Relaxed surfaces of CsCu2Sb (C2/m)

Miller indices refer to the conventional cell with roughly a = 7.8 Å, b = 4.5 Å, c = 14.2 Å, beta = 93.2°. A slab's termination, or an adsorbate's site, needn't be the most stable one. Unless it was free, the lattice is the bulk crystal's, which may come from another functional.

A (001) slab (2 Cs, 4 Cu and 2 Sb atoms), relaxed in RPBE:
8
Lattice="4.3531 0 0 -2.1766 3.8609 0 0 0 25.8092" pbc="T T F"
Cs 0 2.045 8.159
Sb 2.177 3.394 10.915
Cu 2.177 0.834 11.641
Cu 0 2.12 12.157
Cu 2.177 2.579 13.652
Cu 2.177 0.004 14.169
Sb 0 1.305 14.894
Cs 2.177 2.655 17.65

A (001) slab with OH added as an adsorbate (6 Cs, 12 Cu, 1 H, 1 O and 6 Sb atoms), relaxed in RPBE with the first 18 atoms held:
26
Lattice="-6.5297 3.8609 0 -6.5297 -3.8609 0 0 0 25.8092" pbc="T T F"
Cs -6.53 -1.816 6.909
Cs -8.706 2.045 6.909
Cs -4.353 2.045 6.909
Sb -8.706 -0.467 9.665
Sb -4.353 -0.467 9.665
Sb -6.53 3.394 9.665
Cu -10.883 0.834 10.391
Cu -6.53 0.834 10.391
Cu -2.177 0.834 10.391
Cu -6.53 -1.741 10.907
Cu -8.706 2.12 10.907
Cu -4.353 2.12 10.907
Cu -8.706 -1.282 12.402
Cu -4.353 -1.282 12.402
Cu -6.53 2.579 12.402
Cu -10.883 0.004 12.919
Cu -6.53 0.004 12.919
Cu -2.177 0.004 12.919
Sb -6.528 -2.551 13.64
Sb -8.706 1.31 13.644
Sb -4.355 1.31 13.641
Cs -8.706 -1.262 16.52
Cs -4.298 -1.149 16.534
Cs -6.586 2.712 16.534
O -2.178 0.135 18.025
H -2.181 0.144 18.995

A (001) slab with OH added as an adsorbate (6 Cs, 12 Cu, 1 H, 1 O and 6 Sb atoms), relaxed in RPBE with the first 18 atoms held:
26
Lattice="-6.5297 3.8609 0 -6.5297 -3.8609 0 0 0 25.8092" pbc="T T F"
Cs -6.53 -1.816 6.909
Cs -8.706 2.045 6.909
Cs -4.353 2.045 6.909
Sb -8.706 -0.467 9.665
Sb -4.353 -0.467 9.665
Sb -6.53 3.394 9.665
Cu -10.883 0.834 10.391
Cu -6.53 0.834 10.391
Cu -2.177 0.834 10.391
Cu -6.53 -1.741 10.907
Cu -8.706 2.12 10.907
Cu -4.353 2.12 10.907
Cu -8.706 -1.282 12.402
Cu -4.353 -1.282 12.402
Cu -6.53 2.579 12.402
Cu -10.883 0.004 12.919
Cu -6.53 0.004 12.919
Cu -2.177 0.004 12.919
Sb -6.53 -2.551 13.618
Sb -8.706 1.309 13.653
Sb -4.353 1.309 13.653
Cs -8.642 -1.231 16.526
Cs -4.417 -1.231 16.526
Cs -6.53 2.743 16.52
O -6.53 -2.515 18.025
H -6.53 -2.523 18.995
